Relaxed crystal structures

Cr3B4 (Immm), relaxed in PBE:
{"group": "Immm", "cell": {"a": 2.919, "b": 13.016, "c": 2.938}, "sites": [["Cr", "2c", 0.5, 0.5, 0], ["Cr", "4g", 0, 0.1858, 0], ["B", "4g", 0, 0.36, 0], ["B", "4h", 0, 0.4336, 0.5]]}
